Relaxed crystal structures

MoS2 (R3m), relaxed in vdW-DF-cx:
{"group": "R3m", "cell": {"a": 3.154, "c": 18.315}, "sites": [["Mo", "3a", 0, 0, 0], ["S", "3a", 0, 0, 0.2478], ["S", "3a", 0, 0, 0.4189]]}

Re2C (R3m), relaxed in vdW-DF-cx:
{"group": "R3m", "cell": {"a": 2.833, "c": 14.939}, "sites": [["C", "3a", 0, 0, 0], ["Re", "3a", 0, 0, 0.2367], ["Re", "3a", 0, 0, 0.4242]]}

Re2Os (R3m), relaxed in vdW-DF-cx:
{"group": "R3m", "cell": {"a": 2.747, "c": 19.837}, "sites": [["Re", "3a", 0, 0, 0], ["Re", "3a", 0, 0, 0.2198], ["Os", "3a", 0, 0, 0.7776]]}

WSe2 (R3m), relaxed in vdW-DF-cx:
{"group": "R3m", "cell": {"a": 3.284, "c": 19.49}, "sites": [["W", "3a", 0, 0, 0], ["Se", "3a", 0, 0, 0.247], ["Se", "3a", 0, 0, 0.4197]]}

PtSeS (R3m), relaxed in vdW-DF-cx:
{"group": "R3m", "cell": {"a": 3.619, "c": 16.572}, "sites": [["Pt", "3a", 0, 0, 0], ["S", "3a", 0, 0, 0.26], ["Se", "3a", 0, 0, 0.7483]]}

MoSeS (R3m), relaxed in vdW-DF-cx:
{"group": "R3m", "cell": {"a": 3.218, "c": 18.713}, "sites": [["Mo", "3a", 0, 0, 0], ["S", "3a", 0, 0, 0.2516], ["Se", "3a", 0, 0, 0.4248]]}

MoTe2 (R3m), relaxed in vdW-DF-cx:
{"group": "R3m", "cell": {"a": 3.513, "c": 20.91}, "sites": [["Mo", "3a", 0, 0, 0], ["Te", "3a", 0, 0, 0.2468], ["Te", "3a", 0, 0, 0.4201]]}

MoTeSe (R3m), relaxed in vdW-DF-cx:
{"group": "R3m", "cell": {"a": 3.399, "c": 19.975}, "sites": [["Mo", "3a", 0, 0, 0], ["Se", "3a", 0, 0, 0.2525], ["Te", "3a", 0, 0, 0.4272]]}

RhSeBr (R3m), relaxed in vdW-DF-cx:
{"group": "R3m", "cell": {"a": 3.563, "c": 18.027}, "sites": [["Rh", "3a", 0, 0, 0], ["Se", "3a", 0, 0, 0.2624], ["Br", "3a", 0, 0, 0.7565]]}
